Relaxed crystal structures

YCu5 (P6/mmm), relaxed in r2SCAN:
{"group": "P6/mmm", "cell": {"a": 4.999, "c": 4.032}, "sites": [["Y", "1a", 0, 0, 0], ["Cu", "2c", "1/3", "2/3", 0], ["Cu", "3g", 0.5, 0, 0.5]]}

YNi3Ga2 (P6/mmm), relaxed in r2SCAN:
{"group": "P6/mmm", "cell": {"a": 8.864, "c": 3.88}, "sites": [["Y", "1a", 0, 0, 0], ["Y", "2d", "1/3", "2/3", 0.5], ["Ni", "6l", 0.1796, 0.3592, 0], ["Ni", "3f", 0.5, 0, 0], ["Ga", "6k", 0.3159, 0, 0.5]]}

YNi2Ga3 (P6/mmm), relaxed in r2SCAN:
{"group": "P6/mmm", "cell": {"a": 8.934, "c": 4.024}, "sites": [["Y", "1a", 0, 0, 0], ["Y", "2d", "1/3", "2/3", 0.5], ["Ni", "6l", 0.1827, 0.3654, 0], ["Ga", "3f", 0.5, 0, 0], ["Ga", "6k", 0.2921, 0, 0.5]]}

YCo3Ga2 (P6/mmm), relaxed in r2SCAN:
{"group": "P6/mmm", "cell": {"a": 8.781, "c": 3.991}, "sites": [["Y", "1a", 0, 0, 0], ["Y", "2d", "1/3", "2/3", 0.5], ["Co", "6l", 0.1856, 0.3712, 0], ["Co", "3f", 0.5, 0, 0], ["Ga", "6k", 0.3073, 0, 0.5]]}

YCo2Ga3 (P6/mmm), relaxed in r2SCAN:
{"group": "P6/mmm", "cell": {"a": 8.983, "c": 3.985}, "sites": [["Y", "1a", 0, 0, 0], ["Y", "2d", "1/3", "2/3", 0.5], ["Co", "6l", 0.1817, 0.3634, 0], ["Ga", "3f", 0.5, 0, 0], ["Ga", "6k", 0.2918, 0, 0.5]]}

YCo2Ga3 (P6/mmm), no spin, relaxed in r2SCAN:
{"group": "P6/mmm", "cell": {"a": 8.911, "c": 3.994}, "sites": [["Y", "1a", 0, 0, 0], ["Y", "2d", "1/3", "2/3", 0.5], ["Co", "6l", 0.1807, 0.3614, 0], ["Ga", "3f", 0.5, 0, 0], ["Ga", "6k", 0.2913, 0, 0.5]]}

YNi3Sn2 (P6/mmm), relaxed in r2SCAN:
{"group": "P6/mmm", "cell": {"a": 9.421, "c": 4.049}, "sites": [["Y", "1a", 0, 0, 0], ["Y", "2d", "1/3", "2/3", 0.5], ["Ni", "6l", 0.1822, 0.3644, 0], ["Ni", "3f", 0.5, 0, 0], ["Sn", "6k", 0.3232, 0, 0.5]]}

YIr2Ga3 (P6/mmm), relaxed in r2SCAN:
{"group": "P6/mmm", "cell": {"a": 9.307, "c": 4.148}, "sites": [["Y", "1a", 0, 0, 0], ["Y", "2d", "1/3", "2/3", 0.5], ["Ir", "6l", 0.1846, 0.3692, 0], ["Ga", "3f", 0.5, 0, 0], ["Ga", "6k", 0.2961, 0, 0.5]]}

YMgNi2Ga2 (P6/mmm), relaxed in r2SCAN:
{"group": "P6/mmm", "cell": {"a": 9.218, "c": 4.021}, "sites": [["Y", "1a", 0, 0, 0], ["Y", "2d", "1/3", "2/3", 0.5], ["Ni", "6l", 0.1748, 0.3496, 0], ["Mg", "3f", 0.5, 0, 0], ["Ga", "6k", 0.2912, 0, 0.5]]}

YNi2Al3 (P6/mmm), relaxed in r2SCAN:
{"group": "P6/mmm", "cell": {"a": 8.979, "c": 4.042}, "sites": [["Y", "1a", 0, 0, 0], ["Y", "2d", "1/3", "2/3", 0.5], ["Ni", "6l", 0.1808, 0.3616, 0], ["Al", "3f", 0.5, 0, 0], ["Al", "6k", 0.297, 0, 0.5]]}
